Relaxed point defects in CuSeSr2O3Sc (P4/nmm)

Each is one defect in a periodic cell, named by the atoms that it adds and removes. Nearby atoms may have rearranged, and its site needn't be the most stable one. Unless it was free, the lattice is the bulk crystal's, which may come from another functional.

Se in place of one Sr atom (Cu16O48Sc16Se17Sr31, charge -4), relaxed in r2SCAN:
128
Lattice="8.1406 8.1406 0 -8.1406 8.1406 0 0 0 15.7146" pbc="T T T"
Cu -1.002 1.018 0.013
Cu 0.994 3.017 0.001
Cu -0.999 5.049 0.003
Cu -5.054 5.058 0.007
Cu 3.087 5.115 0.007
Cu -7.146 7.165 0.001
Cu 5.09 7.16 0.002
Cu -5.12 9.155 0.009
Cu -0.987 9.158 0.01
Cu 3.115 9.158 0.005
Cu 1.018 11.246 -0.001
Cu 5.09 11.162 0.002
Cu -0.997 13.263 0.004
Se -3.018 9.16 1.428
Se 1.043 9.16 1.442
Se 0.996 1.02 1.508
Se -3.019 5.067 1.504
Se 1.022 5.092 1.491
Se 5.113 9.161 1.512
Se 1.024 13.23 1.491
Se -3.019 13.256 1.501
Sr -5.049 7.092 2.899
Sr 3.061 7.14 2.933
Sr -5.05 11.226 2.898
Sr 3.06 11.18 2.934
Sr -1.018 3.028 3.039
Sr -1.007 7.095 2.955
Sr 7.122 7.154 3.04
Sr -1.007 11.224 2.955
O -4.994 9.16 4.181
O 1.057 3.068 4.411
O 3.069 5.117 4.382
O -7.083 7.112 4.414
O -1.013 9.16 4.364
O 3.012 9.16 4.375
O 3.068 13.203 4.382
O -3.015 7.108 4.512
O 1.006 7.119 4.524
O 5.066 7.144 4.487
O -3.016 11.212 4.514
O 1.005 11.201 4.525
O 5.066 11.177 4.488
O -1.003 5.072 4.584
O -1.003 13.249 4.581
O -1.007 1.02 4.677
Sc -7.005 9.16 4.747
Sc 1.063 5.074 4.815
Sc -3.049 9.159 4.758
Sc 1.006 9.16 4.804
Sc 1.063 13.246 4.814
Sc -3.064 5.069 4.853
Sc 5.077 5.11 4.851
Sc 5.044 9.161 4.899
Sr 3.054 7.055 6.532
Sr -1.046 7.218 6.543
Sr -1.046 11.098 6.542
Sr 3.057 11.266 6.533
Sr -5.097 7.149 6.62
O -6.487 9.17 6.56
Sr -5.087 11.174 6.615
Sr -0.842 3.125 6.669
O -2.879 9.158 6.749
Sr -0.861 15.179 6.67
O -3.252 5.037 6.797
O 1.21 5.017 6.787
O 4.892 5.154 6.795
O 0.77 9.162 6.776
O 4.549 9.159 6.788
O 1.204 13.297 6.787
Se -0.524 1.013 8.683
O -1.013 3.991 8.819
O -1.018 14.317 8.822
O -4.641 7.115 8.922
O 2.818 7.256 8.934
O 2.817 11.058 8.934
O -4.641 11.201 8.921
O -0.982 7.232 8.99
O -0.984 11.08 8.99
Sr -3.013 5.19 9.237
Sr 0.957 5.24 9.231
Sr -3.057 9.159 9.203
Sr 0.903 9.156 9.226
Sr 4.658 9.157 9.155
Sr -3.016 13.125 9.239
Sr 0.957 13.075 9.23
Sc -0.934 2.919 10.576
Sc 7.205 7.253 10.578
Sc -5.103 7.175 10.819
Sc -5.103 11.138 10.818
Sc 3.026 7.111 10.91
Sc 3.027 11.204 10.91
Sc -1.042 7.113 11
O 5.102 7.167 11.004
O 5.104 11.147 11.001
Sc -1.044 11.202 11
O 1.022 3.128 11.203
O -5.073 5.088 11.196
O 3.066 5.085 11.196
O 1.022 15.183 11.204
O -1.024 5.081 11.346
O 1.006 7.116 11.326
O -5.004 9.157 11.329
O 3.019 9.157 11.296
O 1.006 11.197 11.323
O -1.025 13.233 11.35
O -3.059 7.115 11.363
O -1.015 9.157 11.352
O -3.06 11.199 11.363
O 7.104 9.156 11.569
Sr -7.121 9.156 12.641
Sr -3.026 5.025 12.713
Sr 5.114 5.148 12.715
Sr 5.122 9.158 12.721
Sr 0.989 5.022 12.751
Sr -3.074 9.157 12.831
Sr 1.02 9.157 12.814
Sr 0.99 13.29 12.752
Se -1.029 3.049 14.299
Se 3.042 3.07 14.307
Se -5.099 7.102 14.305
Se -1.01 7.108 14.282
Se 3.071 7.123 14.256
Se 7.113 7.125 14.301
Se -1.009 11.207 14.28
Se 3.071 11.193 14.256
Cu -3.042 7.058 15.708
Cu 1.017 7.074 15.713
Cu -3.039 11.263 15.708

Se in place of one Sr atom (Cu16O48Sc16Se17Sr31, charge -3, atomic moments summing to 0.7 μB), relaxed in r2SCAN:
128
Lattice="8.1406 8.1406 0 -8.1406 8.1406 0 0 0 15.7146" pbc="T T T"
Cu -1.005 1.017 0.007
Cu -1.032 5.048 0.004
Cu 3.031 5.083 0.018
Cu 0.959 7.13 0.001
Cu 5.103 7.178 0.001
Cu -5.135 9.157 0.005
Cu -0.996 9.158 0.011
Cu 3.079 9.159 0.013
Cu 5.102 11.138 0.002
Cu 0.96 11.182 0.001
Cu 3.028 13.235 0.016
Cu -1.032 13.267 0.003
Se 0.969 1.017 1.444
Se -3.038 9.156 1.37
Se -3.046 5.055 1.494
Se 0.974 5.099 1.503
Se 5.099 5.124 1.494
Se 1.017 9.157 1.487
Se 5.103 9.158 1.524
Se 0.974 13.214 1.501
Sr 3.053 3.13 2.889
Sr -5.086 7.046 2.89
Sr 3.04 7.158 2.942
Sr 3.039 11.16 2.941
Sr -0.938 3.002 3.042
Sr -1.123 7.16 2.998
Sr -1.122 11.156 2.997
Sr -0.938 15.315 3.041
O -5.08 9.158 3.841
O 3.03 5.185 4.434
O 0.957 7.144 4.435
O 5.113 7.154 4.434
O -1.114 9.159 4.434
O 0.957 11.171 4.437
O 5.113 11.163 4.432
O 3.03 13.132 4.433
O -0.923 1.017 4.628
O 1.099 3.063 4.641
O -1.037 5.073 4.589
O -7.042 7.113 4.64
O 3.035 9.159 4.555
O -3.148 11.208 4.648
O -1.037 13.243 4.588
O -3.147 7.109 4.651
Sc -3.092 5.048 4.838
Sc 1.007 5.134 4.845
Sc 5.05 5.128 4.838
Sc 0.949 9.157 4.778
Sc 5.127 9.159 4.822
Sc 1.007 13.183 4.845
Sc -6.789 9.158 4.957
Sc -3.306 9.159 5.034
O -5.198 9.158 6.317
Sr -1 7.246 6.544
Sr 3.018 7.179 6.545
Sr -1.005 11.071 6.543
Sr 3.024 11.137 6.546
Sr -1.137 3.052 6.559
Sr 7.01 7.123 6.558
Sr 2.997 3.416 6.654
Sr -5.148 6.758 6.654
O -3.241 4.862 6.795
O 1.153 5.264 6.821
O 4.902 5.317 6.795
O 0.929 9.159 6.776
O 5.074 9.159 6.812
O 1.153 13.047 6.82
O -2.467 9.157 6.886
Se 0.877 1.02 7.755
O -1.182 3.46 8.899
O -4.697 6.933 8.948
O -0.982 6.95 8.95
O 2.984 7.365 8.946
O 2.979 10.958 8.948
O -4.699 11.384 8.948
O -0.973 11.365 8.95
O -1.181 14.86 8.898
Sr -3.396 9.16 9.032
Sr -3.033 5.09 9.242
Sr 0.846 5.125 9.232
Sr 0.996 9.157 9.231
Sr 4.957 9.163 9.242
Sr -3.03 13.224 9.241
Sr 0.849 13.196 9.231
Sc -1.009 3.037 10.809
Sc 3.023 3.054 10.848
Sc -5.118 7.123 10.848
Sc 7.133 7.141 10.809
Sc -1.081 7.122 10.924
Sc 3.015 7.136 10.918
Sc -1.081 11.195 10.924
Sc 3.016 11.184 10.92
O 0.998 3.146 11.245
O 3.029 5.114 11.236
O 5.062 7.141 11.2
O -1.034 9.158 11.219
O 7.024 9.16 11.205
O 5.062 11.178 11.203
O 3.029 13.206 11.238
O 0.998 15.172 11.245
O -1.048 5.083 11.315
O 0.979 7.134 11.253
O -5.043 9.159 11.252
O 0.978 11.184 11.253
O -1.048 13.235 11.313
O -3.082 7.099 11.35
O 3.019 9.16 11.358
O -3.082 11.22 11.352
Sr 0.994 1.018 12.565
Sr -3.078 5.064 12.771
Sr 0.989 5.088 12.776
Sr 5.063 5.114 12.771
Sr -3.089 9.159 12.771
Sr 0.974 9.159 12.794
Sr 5.087 9.158 12.766
Sr 0.988 13.229 12.776
Se -1.046 3.037 14.243
Se 7.097 7.135 14.242
Se 3.004 3.064 14.273
Se -5.138 7.113 14.27
Se -1.037 7.107 14.264
Se 3.032 7.122 14.299
Se -1.036 11.206 14.265
Se 3.032 11.197 14.298
Cu 0.971 3.064 15.71
Cu -3.095 7.058 15.702
Cu -3.092 11.26 15.704
Cu 0.971 15.251 15.711

Se in place of one Cu atom (Cu15O48Sc16Se17Sr32, charge +1), loosely relaxed in r2SCAN:
128
Lattice="8.1406 8.1406 0 -8.1406 8.1406 0 0 0 15.7146" pbc="T T T"
Cu 3.059 5.33 0.001
Cu 3.058 9.202 0.007
Cu 1.057 11.17 0
Cu 3.055 13.182 0.003
Se -5.041 9.791 0.488
Se 0.786 0.894 1.368
Se 1.026 5.034 1.439
Se -2.803 9.025 1.376
Se -3.043 5.027 1.496
Se 1.05 9.124 1.493
Se 5.064 9.126 1.493
Se -3.062 13.191 1.461
Se 1.004 13.179 1.488
Sr -5.084 7.091 2.918
Sr -1.025 3.042 2.977
Sr -0.976 7.057 2.975
Sr 3.051 7.096 2.98
Sr -1.008 11.182 2.976
Sr 3.053 11.175 2.963
Sr -1.051 15.208 2.973
Sr 3.049 3.133 3.077
O -5.087 9.147 4.397
O 1.021 15.251 4.443
O 1.013 3.043 4.528
O -1.017 5.068 4.521
O -3.053 7.108 4.453
O 1.016 7.102 4.515
O 5.09 7.103 4.513
O -1.023 9.139 4.5
O 3.053 9.138 4.51
O 7.131 9.14 4.501
O -3.048 11.184 4.52
O 1.018 11.182 4.518
O 5.088 11.18 4.518
O -1.016 13.212 4.517
O 3.053 13.221 4.476
O 3.053 5.106 4.589
Sc -3.06 5.08 4.828
Sc -7.113 9.135 4.816
Sc -3.06 9.135 4.812
Sc 1.011 9.144 4.833
Sc 5.095 9.143 4.834
Sc 1.025 13.223 4.825
Sc 1.008 5.077 4.889
Sc -3.042 13.219 4.885
Sr -1.025 3.04 6.513
Sr -5.088 7.113 6.526
Sr -1.036 7.125 6.519
Sr 3.051 7.133 6.506
Sr -5.083 11.157 6.543
Sr -1.016 11.178 6.515
Sr 3.053 11.19 6.496
Sr -0.997 15.263 6.518
O -3.074 5.108 6.808
O -7.06 9.12 6.791
O -3.112 9.129 6.789
O 1 9.148 6.806
O 5.101 9.146 6.807
O -3.009 13.213 6.849
O 1.034 13.256 6.805
O 0.975 5.076 6.852
O -0.99 3.021 8.91
O 3.053 7.133 8.886
O -5.084 7.18 8.928
O -1.074 7.158 8.909
O -5.086 11.153 8.929
O -1.044 11.166 8.913
O 3.045 11.157 8.879
O -0.968 15.294 8.908
Sr -3.06 5.1 9.22
Sr 1.011 5.085 9.237
Sr -7.112 9.147 9.211
Sr -3.066 9.151 9.21
Sr 1.003 9.162 9.204
Sr 5.099 9.16 9.205
Sr -3.048 13.223 9.235
Sr 1.022 13.239 9.219
Sc -1.009 3.045 10.889
Sc 3.051 3.056 10.911
Sc -5.089 7.131 10.914
Sc -1.037 7.14 10.886
Sc 3.051 7.134 10.857
Sc 7.139 7.139 10.885
Sc -1.03 11.187 10.893
Sc 3.05 11.186 10.852
O 3.052 13.221 11.145
O -1.026 5.094 11.175
O 3.05 5.103 11.193
O -7.119 7.126 11.24
O -3.06 7.127 11.244
O 1.008 7.138 11.172
O 5.093 7.139 11.171
O 3.05 9.159 11.198
O 1.013 11.189 11.196
O 5.088 11.188 11.19
O -1.014 13.235 11.18
O -1.002 1.021 11.254
O 1.02 3.065 11.257
O -5.089 9.167 11.277
O -1.037 9.163 11.256
O -3.059 11.205 11.262
Sr -3.069 5.075 12.744
Sr 0.98 5.15 12.725
Sr 5.115 5.15 12.721
Sr 1.023 9.167 12.734
Sr 5.079 9.168 12.734
Sr 1.032 13.216 12.745
Sr -7.111 9.143 12.789
Sr -3.069 9.144 12.796
Se 3.043 3.318 14.135
Se -1.031 3.068 14.232
Se -5.091 7.013 14.209
Se -0.991 7.124 14.217
Se 7.092 7.122 14.216
Se 3.052 7.207 14.198
Se -1.005 11.214 14.233
Se 3.051 11.18 14.226
Cu 0.988 3.014 15.628
Cu -3.054 6.916 15.615
Cu -0.804 9.182 15.63
Cu 6.919 9.171 15.634
Cu -3.028 11.252 15.608
Cu 1.016 15.079 15.613
Cu -1.043 5.122 15.711
Cu 1.035 7.113 15.701
Cu 5.066 7.118 15.703
Cu 5.052 11.165 15.713
Cu -1.003 13.272 15.711

Se in place of one Sc atom (Cu16O48Sc15Se17Sr32, charge +1), loosely relaxed in r2SCAN:
128
Lattice="8.1406 8.1406 0 -8.1406 8.1406 0 0 0 15.7146" pbc="T T T"
Cu -0.999 5.085 0.01
Cu 3.038 5.087 0.01
Cu -1.036 9.159 0.008
Cu 3.07 9.153 0.006
Cu -0.998 13.227 0.009
Cu 3.037 13.227 0.011
Se 1.017 1.018 1.442
Se -3.051 5.091 1.476
Se 1.019 5.07 1.497
Se 5.091 5.091 1.474
Se -3.072 9.16 1.498
Se 1.017 9.158 1.454
Se 5.108 9.16 1.497
Se 1.019 13.25 1.498
Sr -1.011 3.047 2.931
Sr 3.046 3.047 2.928
Sr -5.093 7.131 2.93
Sr -1.018 7.122 2.921
Sr 3.052 7.123 2.92
Sr 7.129 7.131 2.931
Sr -1.018 11.195 2.921
Sr 3.053 11.194 2.921
O -3.032 3.045 4.482
O -5.096 5.111 4.479
O -1.01 5.066 4.482
O 3.045 5.067 4.478
O -3.074 7.131 4.481
O 1.017 7.126 4.469
O 5.107 7.131 4.481
O -1.014 9.158 4.455
O 3.048 9.158 4.457
O -3.074 11.186 4.48
O 1.016 11.191 4.469
O -1.01 13.251 4.481
O -0.984 1.017 4.706
O 1.018 3.017 4.708
O -7.122 7.16 4.707
O -5.124 9.159 4.709
Se 1.016 1.017 4.778
Sc -3.053 5.089 4.801
Sc 1.018 5.124 4.833
Sc 5.087 5.088 4.801
Sc -3.014 9.159 4.834
Sc 1.017 9.159 4.793
Sc 5.049 9.158 4.835
Sc 1.018 13.193 4.833
Sr -1.058 3.092 6.469
Sr 3.095 3.099 6.469
Sr -5.046 7.078 6.47
Sr -0.995 7.147 6.52
Sr 3.028 7.142 6.52
Sr 7.084 7.083 6.467
Sr -0.996 11.171 6.519
Sr 3.03 11.175 6.519
O -7.119 9.159 6.556
O -3.051 5.087 6.789
O 5.09 5.09 6.789
O 1.015 5.207 6.804
O -2.927 9.16 6.804
O 1.018 9.159 6.783
O 4.954 9.156 6.805
O 1.014 13.11 6.804
O -0.958 2.99 8.867
O -1.006 7.13 8.914
O 3.042 7.129 8.914
O -5.147 7.184 8.869
O 7.185 7.185 8.867
O -5.147 11.13 8.867
O -1.007 11.185 8.914
O 3.043 11.186 8.914
Sr 1.016 1.017 9.181
Sr -3.054 5.088 9.22
Sr 1.019 5.109 9.211
Sr 5.087 5.087 9.219
Sr -3.03 9.158 9.211
Sr 1.016 9.157 9.219
Sr 5.068 9.158 9.212
Sr 1.019 13.208 9.212
Sc -1.006 3.04 10.859
Sc 3.042 3.04 10.859
Sc -5.099 7.134 10.861
Sc -1.016 7.123 10.895
Sc 3.051 7.123 10.895
Sc 7.134 7.134 10.859
Sc -1.016 11.192 10.895
Sc 3.051 11.192 10.895
O -1.008 1.017 11.215
O 1.018 3.043 11.212
O -3.045 3.053 11.178
O -5.087 5.096 11.18
O -1.018 5.079 11.178
O 3.054 5.078 11.179
O -7.123 7.132 11.212
O -3.06 7.121 11.179
O 1.018 7.12 11.226
O 5.096 7.121 11.178
O -5.096 9.158 11.214
O -1.019 9.158 11.223
O 3.055 9.158 11.222
O -3.06 11.194 11.178
O 1.018 11.195 11.225
O -1.018 13.237 11.178
Sr 1.018 1.017 12.777
Sr -3.052 5.087 12.755
Sr 1.018 5.076 12.759
Sr 5.088 5.087 12.755
Sr -3.062 9.158 12.759
Sr 1.018 9.158 12.78
Sr 5.097 9.158 12.758
Sr 1.018 13.238 12.759
Se -1.021 3.054 14.248
Se -5.085 7.118 14.248
Se 7.118 7.12 14.246
Se -5.085 11.194 14.247
Se -1.024 7.117 14.253
Se 3.058 7.117 14.251
Se -1.022 11.198 14.252
Se 3.058 11.199 14.253
Cu 1.016 3.064 15.696
Cu -3.054 7.14 15.711
Cu 1.019 7.114 15.701
Cu 5.085 7.139 15.709
Cu -5.071 9.156 15.712
Cu 7.106 9.157 15.711
Cu -3.051 11.182 15.708
Cu 1.015 11.207 15.704
Cu 5.088 11.182 15.71
Cu 1.017 15.253 15.695

Se in place of one Sc atom (Cu16O48Sc15Se17Sr32, charge -1), loosely relaxed in r2SCAN:
128
Lattice="8.1406 8.1406 0 -8.1406 8.1406 0 0 0 15.7146" pbc="T T T"
Cu -1.017 5.056 -0.001
Cu 3.035 5.084 0.014
Cu -0.986 9.16 0.008
Cu 3.047 9.162 0.004
Cu 3.038 13.241 0.012
Cu -1.015 13.253 0.002
Se 1.007 1.019 1.138
Se -3.046 5.084 1.458
Se 1.007 5.091 1.471
Se -3.058 9.161 1.459
Se 1.033 9.161 1.485
Se 5.078 9.157 1.474
Se -3.046 13.233 1.46
Se 1.008 13.224 1.472
Sr 3.017 3.017 2.932
Sr -1.017 7.11 2.937
Sr 3.06 7.123 2.947
Sr -5.122 7.162 2.932
Sr -1.016 11.206 2.936
Sr 3.062 11.196 2.948
Sr -0.988 3.028 2.972
Sr -0.985 15.294 2.97
O -5.094 5.1 4.384
O 3.046 5.078 4.384
O -0.999 9.158 4.394
O -3.054 7.135 4.455
O 1.025 7.128 4.517
O 5.078 7.12 4.486
Se -7.055 9.161 4.538
O 7.109 9.16 4.458
O -3.054 11.183 4.454
O 1.025 11.189 4.514
O 5.078 11.199 4.494
O -1.012 13.215 4.547
O 1.039 3.079 4.561
O -1.013 5.106 4.553
O -7.1 7.101 4.562
O 3.05 9.158 4.565
O -5.04 9.161 4.652
Sc -3.063 5.1 4.833
Sc 1.027 5.109 4.849
Sc 5.079 5.078 4.825
Sc -3.001 9.159 4.824
Sc 1.019 9.159 4.836
Sc 5.082 9.159 4.844
Sc 1.028 13.209 4.843
Sr 2.995 3.083 6.513
Sr 3.091 7.027 6.515
Sr -5.16 7.102 6.517
Sr -1.013 7.207 6.519
Sr -1.01 11.113 6.519
Sr 3.089 11.292 6.515
Sr -0.881 2.81 6.575
Sr 7.246 7.343 6.575
O 4.815 5.007 6.787
O 1.238 5.11 6.822
O -3.335 5.174 6.792
O -2.79 9.159 6.802
O 0.795 9.163 6.809
O 5.193 9.153 6.813
O 1.229 13.203 6.818
O 0.427 0.998 7.339
O -1.099 3.418 8.932
O -1.012 6.944 8.915
O -5.006 7.318 8.932
O 3.056 7.336 8.901
O -5.005 10.996 8.93
O 3.058 10.981 8.901
O -1.009 11.372 8.917
O -1.104 14.884 8.935
Sr -2.989 5.133 9.172
Sr 0.913 5.092 9.207
Sr -3.119 9.158 9.202
Sr 1.107 9.158 9.201
Sr 5.029 9.159 9.198
Sr -2.992 13.178 9.173
Sr 0.914 13.227 9.206
Sr -7.002 9.156 9.424
Sc -1.033 3.089 10.877
Sc -5.064 7.125 10.907
Sc -1.009 7.117 10.896
Sc 3.061 7.131 10.872
Sc -5.065 11.19 10.907
Sc -1.008 11.197 10.898
Sc 3.062 11.185 10.872
Sc -1.034 15.224 10.878
O -5.082 5.083 11.122
O 3.057 5.091 11.122
O 7.116 9.156 11.075
O 1.02 3.059 11.201
O -3.035 7.127 11.229
O 1.028 7.127 11.208
O 5.082 7.121 11.227
O -1.003 9.157 11.151
O -3.036 11.188 11.228
O 1.029 11.187 11.205
O 5.083 11.193 11.226
O 1.02 15.255 11.199
O -1.005 5.106 11.332
O -5.07 9.158 11.341
O 3.057 9.158 11.289
O -1.006 13.207 11.336
Sr 5.091 9.158 12.747
Sr 1.01 1.017 12.811
Sr -3.052 5.086 12.763
Sr 1.033 5.098 12.759
Sr 5.087 5.088 12.764
Sr -3.027 9.158 12.775
Sr 1.028 9.157 12.766
Sr 1.034 13.217 12.758
Se -1.044 3.064 14.177
Se 3.078 3.092 14.192
Se -5.066 7.084 14.193
Se 3.063 7.121 14.248
Se 7.096 7.105 14.18
Se 3.063 11.2 14.246
Se -1.004 7.129 14.259
Se -1.005 11.188 14.259
Cu 1.008 3.157 15.618
Cu -4.995 9.16 15.626
Cu 7.004 9.154 15.627
Cu 1.003 15.158 15.621
Cu -3.026 3.044 15.71
Cu -3.064 7.125 15.703
Cu 1.042 7.141 15.709
Cu 5.111 7.129 15.709
Cu -3.059 11.195 15.703
Cu 1.042 11.178 15.707

Sr in place of one O atom (Cu16O47Sc16Se16Sr33, charge +2), loosely relaxed in r2SCAN:
128
Lattice="8.1406 8.1406 0 -8.1406 8.1406 0 0 0 15.7146" pbc="T T T"
Cu -0.974 1.018 0.01
Cu 1.003 3.011 0.002
Cu -0.993 5.033 0.011
Cu -5.056 5.102 0.008
Cu 3.09 5.078 0.008
Cu -7.139 7.163 0.002
Cu -5.138 9.159 0.006
Cu -1.027 9.159 0.005
Cu 3.13 9.158 0.005
Cu -0.993 13.282 0.012
Se 1.052 5.077 1.444
Se 1.065 9.159 1.425
Se 1.053 13.241 1.447
Se 0.987 1.017 1.531
Se -3.036 5.084 1.452
Se -3.082 9.157 1.453
Se 5.17 9.158 1.501
Se -3.035 13.232 1.454
Sr -0.995 3.137 2.852
Sr -5.12 7.16 2.933
Sr -0.996 7.156 2.856
Sr 3.139 7.168 2.917
Sr 3.138 11.147 2.916
Sr -5.121 11.157 2.933
Sr -0.996 11.16 2.857
Sr -0.994 15.181 2.853
O -5.057 5.084 4.43
O 3.084 5.089 4.431
O -0.989 5.175 4.389
O -3.068 7.149 4.388
O 1.084 7.155 4.36
O -3.066 11.167 4.39
O 1.083 11.161 4.361
O -0.988 13.142 4.39
O -2.922 3.041 4.522
O 0.946 3.047 4.512
O 5.218 7.134 4.523
O -0.99 9.157 4.453
O 3.116 9.158 4.519
O 0.948 15.269 4.513
O -5.108 9.159 4.623
Sc -3.049 5.135 4.72
Sc 1.079 5.161 4.711
Sc 1.049 9.158 4.731
Sc -3.049 13.181 4.721
Sc 1.08 13.155 4.712
Sc -3.029 9.158 4.76
Sc 1 1.018 4.961
Sc 5.126 9.158 5.006
O -0.985 1.017 5.414
Sr -0.95 3.568 6.301
Sr -0.948 14.748 6.302
Sr -4.894 7.126 6.504
Sr -0.993 7.212 6.466
Sr 2.943 7.204 6.542
Sr -0.99 11.106 6.467
Sr 2.944 11.114 6.542
Sr -4.895 11.19 6.504
O -2.966 5.276 6.716
O 0.972 5.306 6.709
O 1.018 9.157 6.747
O -2.963 13.038 6.717
O 0.976 13.012 6.71
O -2.942 9.158 6.762
O 4.726 9.16 6.981
Sr 7.022 9.158 7.903
O -1.06 3.371 8.735
O -1.058 14.945 8.735
O -0.994 7.141 8.934
O -0.996 11.175 8.935
O -4.883 7.183 8.953
O 2.853 7.19 8.991
O -4.881 11.129 8.952
O 2.855 11.128 8.991
Sr -2.973 5.185 9.16
Sr 0.959 5.188 9.155
Sr -2.971 9.157 9.219
Sr 0.916 9.16 9.232
Sr -2.973 13.133 9.161
Sr 0.96 13.128 9.157
Sr -6.627 9.157 9.398
Sr 4.501 9.158 9.422
O -1.007 1.018 10.417
Sc -1.029 3.044 10.714
Sc 7.111 7.132 10.714
Sc -5.018 7.085 10.949
Sc -1.016 7.114 10.943
Sc -5.018 11.231 10.948
Sc -1.016 11.203 10.943
Sc 2.978 7.081 10.994
Sc 2.978 11.236 10.995
O 1.022 2.971 11.129
O -7.119 7.204 11.129
O -1.023 5.054 11.18
O 5.077 7.213 11.175
O -1.015 9.158 11.221
O 5.077 11.105 11.174
O -1.025 13.262 11.18
O -5.089 5.092 11.273
O 3.052 5.083 11.271
O -3.022 7.089 11.309
O 0.982 7.079 11.335
O -5.013 9.158 11.27
O 2.95 9.159 11.317
O -3.022 11.227 11.309
O 0.982 11.238 11.336
Sr -3.013 5.038 12.783
Sr 0.975 5.024 12.778
Sr 5.125 5.137 12.782
Sr -7.059 9.158 12.806
Sr -3.024 9.158 12.823
Sr 0.976 9.159 12.848
Sr 5.022 9.16 12.83
Sr 0.974 13.293 12.778
Se -1.012 2.993 14.208
Se 7.127 7.182 14.208
Se 3.038 3.051 14.25
Se -5.103 7.124 14.25
Se -1.024 7.09 14.281
Se 3.067 7.115 14.259
Se -1.026 11.226 14.281
Se 3.067 11.203 14.26
Cu -3.029 3.033 15.712
Cu -3.076 7.135 15.708
Cu 1.03 7.115 15.703
Cu 5.109 7.14 15.711
Cu -3.079 11.18 15.71
Cu 1.023 11.205 15.703

Sr in place of one O atom (Cu16O47Sc16Se16Sr33, charge +4), loosely relaxed in r2SCAN:
128
Lattice="8.1406 8.1406 0 -8.1406 8.1406 0 0 0 15.7146" pbc="T T T"
Cu -1.061 9.156 0.008
Cu 3.13 9.159 -0.001
Se -3.029 5.091 1.434
Se 1.05 5.116 1.414
Se 1.056 9.159 1.424
Se -3.028 13.226 1.436
Se 1.051 13.202 1.415
Se -3.117 9.156 1.519
Se 5.202 9.157 1.503
Se -7.12 9.157 1.638
Sr -0.991 3.215 2.742
Sr -0.992 15.102 2.743
Sr 3.074 3.16 2.802
Sr -5.066 7.016 2.801
Sr -1.015 7.197 2.877
Sr 3.147 7.201 2.893
Sr -1.015 11.119 2.878
Sr 3.148 11.116 2.892
O 0.977 3.064 4.389
O -0.979 5.219 4.412
O 3.113 5.157 4.368
O -3.162 7.162 4.443
O 1.097 7.172 4.385
O 1.097 11.145 4.383
O -3.162 11.154 4.444
O -0.979 13.098 4.413
O 3.113 13.16 4.368
O 0.977 15.252 4.388
O -2.787 2.997 4.509
O 5.352 7.178 4.51
O -1.025 9.158 4.473
Sc -7.104 9.158 4.627
O 3.174 9.159 4.562
Sc -3.029 5.116 4.71
Sc 1.098 5.179 4.661
Sc 1.098 13.138 4.662
Sc -3.029 13.2 4.71
Sc 1.041 9.159 4.756
Sc -3.088 9.158 4.9
Sc 5.146 9.158 5.007
O -5.243 9.158 5.294
O -0.635 1.017 5.767
Sr -0.919 3.573 6.281
Sr -0.919 14.743 6.281
Sr 3.16 3.273 6.475
Sr -4.978 6.904 6.476
Sr -1 7.239 6.485
Sr -0.997 11.076 6.485
Sr 2.957 7.195 6.553
Sr 2.956 11.121 6.551
O 1.135 5.13 6.676
O -3.022 5.18 6.712
O -3.02 13.134 6.712
O 1.137 13.188 6.677
O -2.672 9.158 6.832
O 1.012 9.156 6.757
O 4.753 9.16 6.98
Sr 6.89 9.158 8.022
O -0.941 3.34 8.738
O -0.939 14.977 8.738
O -0.962 7.032 8.921
O -5.072 7.248 8.908
O -5.071 11.069 8.908
O -0.96 11.287 8.921
O 2.821 7.214 8.994
O 2.824 11.103 8.994
Sr -2.937 5.148 9.174
Sr 0.978 5.177 9.156
Sr -3.029 9.158 9.217
Sr 0.903 9.158 9.229
Sr 0.98 13.137 9.158
Sr -2.936 13.171 9.174
Sr 4.417 9.157 9.448
Sr -6.71 9.159 9.487
O 7.078 9.158 10.507
Sc -1.023 3.051 10.744
Sc 7.116 7.125 10.744
Sc 3.083 3.089 10.92
Sc -5.057 7.086 10.92
Sc -1.021 7.103 10.924
Sc -1.021 11.215 10.924
Sc 2.95 7.075 11.004
Sc 2.95 11.243 11.004
O 5.06 7.179 11.136
O -1.043 9.159 11.14
O 5.061 11.138 11.134
O 0.999 2.945 11.196
O -1.04 5.048 11.207
O 3.013 5.073 11.245
O -3.053 7.087 11.22
O -7.142 7.23 11.195
O -3.053 11.229 11.218
O 3.014 13.244 11.247
O -1.041 13.269 11.208
O -5.05 9.158 11.263
O 2.942 9.159 11.334
O 0.963 7.082 11.356
O 0.963 11.236 11.356
Sr 0.963 5.025 12.793
Sr -3.038 5.051 12.767
Sr 5.102 5.124 12.767
Sr -3.042 9.159 12.778
Sr 0.954 9.159 12.834
Sr 5.039 9.158 12.796
Sr 0.962 13.292 12.792
Sr -7.064 9.158 12.864
Se 3.059 7.13 14.234
Se 3.058 11.188 14.233
Se -1.023 3.007 14.257
Se 3.051 3.057 14.291
Se -5.09 7.12 14.291
Se -1.046 7.117 14.255
Se 7.119 7.166 14.256
Se -1.046 11.196 14.256
Cu -0.952 1.016 15.711
Cu 1.013 2.984 15.71
Cu -0.999 5.102 15.692
Cu 3.094 5.143 15.7
Cu 1.014 7.144 15.677
Cu -7.128 7.193 15.709
Cu -3.029 7.178 15.708
Cu 5.057 7.155 15.691
Cu -5.087 9.16 15.695
Cu -3.03 11.135 15.71
Cu 1.012 11.175 15.677
Cu 5.056 11.155 15.692
Cu -1 13.21 15.694
Cu 3.094 13.174 15.699
